Relaxed point defects in CuSiAsS (Pmn21)

Each is one defect in a periodic cell, named by the atoms that it adds and removes. Nearby atoms may have rearranged, and its site needn't be the most stable one. Unless it was free, the lattice is the bulk crystal's, which may come from another functional.

One interstitial H atom (As12Cu12HS12Si12, charge +1), relaxed in HSE06:
49
Lattice="3.7684 -7.505 5.3863 3.7684 -7.505 -5.3863 7.5368 7.505 0" pbc="T T T"
As 9.454 -2.741 -4.163
S 5.681 -6.578 -3.969
S 9.436 0.925 -3.972
Si 5.698 -4.75 -2.933
Si 9.45 -4.75 -2.943
Si 9.429 2.742 -2.926
Cu 5.676 -8.432 -2.6
Cu 5.741 -0.931 -2.639
Cu 9.443 -0.926 -2.596
As 3.801 -4.825 -1.501
As 7.58 -4.786 -1.482
As 11.322 -4.818 -1.488
As 7.556 2.705 -1.475
S 7.562 -8.468 -1.297
S 11.348 -8.477 -1.298
S 7.567 -0.962 -1.272
S 11.331 -0.982 -1.299
S 3.967 -0.98 -1.15
Si 11.319 -2.813 -0.275
Si 7.575 -10.277 -0.248
Si 11.344 -10.285 -0.239
Si 3.81 -2.911 -0.153
Si 7.575 -2.791 -0.241
Si 7.56 4.697 -0.232
Cu 7.556 -14.063 0.133
Cu 3.784 -6.635 0.083
Cu 7.613 -6.608 0.06
Cu 11.333 -6.624 0.086
Cu 7.569 0.898 0.105
Cu 3.797 0.961 0.136
As 5.667 -10.301 1.174
As 9.454 -10.26 1.21
As 1.902 -2.758 1.239
As 9.462 -2.755 1.209
As 5.706 -2.737 1.246
S 5.708 -6.509 1.335
S 9.457 -6.581 1.402
S 5.689 0.924 1.408
S 9.454 0.924 1.409
Cu 5.026 -8.368 2.355
Si 9.446 -4.756 2.447
Si 5.675 -4.737 2.477
Si 9.442 2.739 2.467
Cu 5.687 -0.908 2.803
Cu 9.473 -0.936 2.78
H 6.574 -8.586 3.524
As 3.795 -4.785 3.918
As 7.571 -4.783 3.909
S 11.312 -0.938 4.174

One interstitial H atom (As12Cu12HS12Si12, atomic moments summing to 0.7 μB), relaxed in HSE06:
49
Lattice="3.7684 -7.505 5.3863 3.7684 -7.505 -5.3863 7.5368 7.505 0" pbc="T T T"
As 9.451 -2.74 -4.154
S 5.636 -6.6 -3.963
S 9.404 0.941 -3.971
Si 5.633 -4.783 -2.913
Si 9.408 -4.729 -2.9
Si 9.403 2.761 -2.921
Cu 5.642 -8.501 -2.634
Cu 9.423 -0.914 -2.598
Cu 5.55 -1.102 -2.41
As 3.75 -4.796 -1.473
As 11.312 -4.782 -1.47
H 5.372 -2.555 -1.514
As 7.538 2.727 -1.45
As 7.526 -4.783 -1.448
S 7.508 -8.45 -1.267
S 11.287 -8.445 -1.256
S 11.307 -0.962 -1.282
S 7.568 -0.94 -1.243
S 3.583 -0.801 -1.246
Si 3.977 -2.711 -0.407
Si 7.523 -10.28 -0.246
Si 11.332 -10.267 -0.225
Si 7.542 -2.782 -0.204
Si 11.308 -2.781 -0.236
Si 7.58 4.734 -0.212
Cu 7.519 -14.109 0.104
Cu 3.728 -6.608 0.098
Cu 7.57 -6.602 0.132
Cu 11.257 -6.587 0.132
Cu 7.537 0.925 0.127
Cu 3.755 0.997 0.151
As 1.99 -2.768 1.144
As 9.421 -10.29 1.202
As 5.65 -10.248 1.223
As 9.434 -2.789 1.232
As 5.678 -2.704 1.259
S 5.639 -6.53 1.384
S 9.416 0.915 1.442
S 5.645 0.953 1.434
S 9.415 -6.671 1.518
Si 9.422 2.778 2.435
Si 9.422 -4.785 2.49
Si 5.624 -4.726 2.464
Cu 5.557 -8.395 2.733
Cu 9.388 -0.957 2.793
Cu 5.632 -0.893 2.825
As 3.753 -4.787 3.922
As 7.521 -4.752 3.913
S 11.265 -0.959 4.11

One interstitial H atom (As12Cu12HS12Si12, charge -1), loosely relaxed in HSE06:
49
Lattice="3.7684 -7.505 5.3863 3.7684 -7.505 -5.3863 7.5368 7.505 0" pbc="T T T"
As 9.437 -2.749 -4.146
S 5.649 -6.592 -3.998
S 9.401 0.922 -3.95
Si 5.601 -4.785 -2.918
Si 9.397 -4.734 -2.889
Si 9.385 2.75 -2.904
Cu 5.635 -8.51 -2.671
Cu 9.391 -0.933 -2.564
Cu 5.627 -0.794 -2.647
As 3.718 -4.872 -1.471
As 7.5 -4.788 -1.462
As 11.313 -4.761 -1.489
As 7.506 2.745 -1.456
H 5.541 -2.873 -1.323
S 11.31 -0.972 -1.288
S 3.729 -0.894 -1.315
S 7.499 -0.939 -1.262
S 7.471 -8.453 -1.246
S 11.297 -8.459 -1.228
Si 4.203 -2.794 -0.503
Si 7.517 -10.282 -0.215
Si 11.3 -10.287 -0.191
Si 7.435 -2.776 -0.222
Si 11.285 -2.781 -0.227
Si 7.588 4.733 -0.185
Cu 7.508 -14.118 0.107
Cu 3.711 -6.651 0.128
Cu 7.492 -6.582 0.114
Cu 11.316 -6.561 0.09
Cu 3.781 0.906 0.111
Cu 7.509 0.925 0.114
As 2.041 -2.755 1.083
As 5.628 -10.257 1.238
As 9.383 -2.713 1.193
As 9.4 -10.241 1.255
S 5.615 -6.551 1.436
S 9.413 -6.488 1.37
As 5.668 -2.717 1.365
S 5.636 0.937 1.463
S 9.384 0.954 1.452
Si 9.414 2.841 2.411
Si 5.627 -4.746 2.523
Si 9.404 -4.688 2.458
Cu 5.605 -8.419 2.794
Cu 9.385 -0.923 2.796
Cu 5.621 -0.884 2.894
As 3.725 -4.782 3.938
As 7.537 -4.777 3.941
S 11.264 -0.97 4.115
